Relaxed structures from a DFT study of As on Si's site next to interstitial F in SiO2 (P3221)

They can include metastable forms, forms that only their symmetry keeps from distorting, and reference structures, such as a clean host or a free molecule. Many lattices were held, and may come from another functional. Learned potentials proposed many of the starting structures, and made any amorphous part.

A supercell with the defect (1 As, 1 F, 96 O and 47 Si atoms), relaxed in r2SCAN:
145
Lattice="-12.2981 4.2602 0 -2.4596 -12.7805 0 7.3788 4.2602 10.8321" pbc="T T T"
Si -6.081 -2.036 0.029
Si -10.956 -1.901 0.014
Si -8.556 2.24 0.047
O -4.651 -10.277 0.523
O -12.009 -6.068 0.615
O -7.097 -6.019 0.618
O -2.169 -6.02 0.645
O -4.608 -1.846 0.654
O -9.5 -1.691 0.673
O -7.116 2.451 0.731
O -12.033 2.625 0.717
O -2.196 -11.085 1.016
O -9.545 -6.783 1.15
O -4.638 -6.786 1.119
O -7.074 -2.538 1.2
O -2.089 -2.511 1.223
O -11.97 -2.419 1.158
O -9.606 1.713 1.158
O -4.622 1.808 1.187
Si -3.636 -10.789 1.677
Si -11.011 -6.557 1.787
Si -6.089 -6.525 1.777
Si -1.146 -6.523 1.789
Si -8.53 -2.261 1.836
Si -3.584 -2.279 1.825
Si -11.038 1.977 1.84
Si -6.073 1.985 1.869
O -1.707 0.626 2.341
O -1.6 -7.962 2.361
O -11.532 -7.94 2.439
O -6.622 -7.895 2.445
O 0.691 -3.671 2.41
O -9.105 -3.639 2.442
O -4.076 -3.657 2.51
O -6.531 0.582 2.524
O -3.525 -9.673 2.841
O -10.952 -5.432 2.949
O -6.004 -5.393 2.927
O -1.13 -5.451 3.005
O -8.439 -1.162 3.018
O 1.385 -1.207 3.032
O -3.545 -1.136 2.971
O -6.015 3.113 3.025
Si -2.583 -8.545 3.503
Si -7.533 -8.508 3.634
Si -10.04 -4.272 3.6
Si -5.072 -4.277 3.626
Si -0.202 -4.282 3.616
Si -2.585 0.024 3.55
Si -9.988 4.235 3.626
Si -7.501 -0.024 3.67
O -3.495 -7.354 4.084
O -10.992 -3.134 4.233
O 1.35 1.12 4.231
O -3.501 1.172 4.215
O -8.468 -7.366 4.285
O -6.016 -3.129 4.254
O -1.115 -3.127 4.274
O -8.435 1.149 4.27
O -1.706 -9.155 4.716
O -1.58 -0.567 4.672
O -9.106 -4.87 4.777
O -4.209 -4.941 4.822
O 0.78 -4.878 4.757
O -9.038 3.654 4.798
O -4.115 3.659 4.785
O -6.609 -0.65 4.862
Si -3.662 -6.366 5.351
Si 1.268 -6.276 5.402
Si -8.55 -6.233 5.437
Si -1.096 -1.936 5.371
Si -8.498 2.271 5.433
Si -3.574 2.269 5.398
Si 1.303 2.262 5.374
Si -6.097 -2.06 5.466
O 0.388 -1.749 5.978
O -2.118 2.496 6.05
O 2.781 2.498 5.976
O -2.253 -6.107 6.092
O -7.093 -5.961 6.064
O -4.638 -1.856 6.116
O -9.568 -1.827 6.054
O -7.032 2.522 6.058
O -4.716 -7.055 6.366
O 0.252 -6.748 6.563
O -7.124 -2.588 6.601
O 2.811 -2.499 6.609
O -2.086 -2.308 6.582
O -4.573 1.731 6.55
O 0.346 1.794 6.588
O -7.081 6.054 6.618
Si -6.041 -6.545 7.146
Si -1.195 -6.524 7.237
Si -8.577 -2.296 7.243
Si 1.326 -2.259 7.194
Si -6.03 1.963 7.198
Si -1.117 2.02 7.227
Si 3.728 2.016 7.194
Si -3.539 -2.172 7.255
O 0.76 -3.632 7.826
O -6.585 0.578 7.801
O 3.207 0.637 7.846
O -1.64 -7.909 7.928
O -1.613 0.637 7.886
O -4.248 4.991 7.926
O 3.155 -7.88 7.974
O -3.821 -3.551 8.015
O -5.569 -5.383 8.128
O 3.711 3.153 8.348
O -1.129 -5.363 8.362
O 3.808 -5.387 8.354
O 1.353 -1.143 8.363
O -3.58 -0.991 8.357
O -5.937 3.033 8.404
O -1.076 3.133 8.397
Si 2.09 -8.446 9.045
Si -4.891 -4.239 8.997
Si -0.206 -4.201 8.994
Si -7.522 -0.005 8.983
Si 2.283 0.002 9.014
Si -2.602 0.087 9.04
Si -5.115 4.248 9.057
Si -0.138 4.256 9.072
F -5.271 7.237 9.235
O 1.154 -7.245 9.573
O -5.936 -3.131 9.55
O 3.868 -3.103 9.633
O -1.133 -3.025 9.595
O 1.337 1.135 9.666
O -3.503 1.274 9.652
O -1.079 5.409 9.693
O 6.021 0.876 9.809
O -6.576 -0.639 10.129
O 0.687 -4.776 10.221
O -1.733 -0.564 10.24
O 3.221 -0.621 10.173
O -4.1 3.75 10.214
O -4.132 -4.873 10.276
O 0.773 3.625 10.251
O 5.151 3.733 10.466
Si -6.06 -2.039 10.74
As 6.196 2.365 10.674
Si 1.219 -6.184 10.802
Si -1.186 -1.968 10.819
Si 3.761 -2.001 10.81
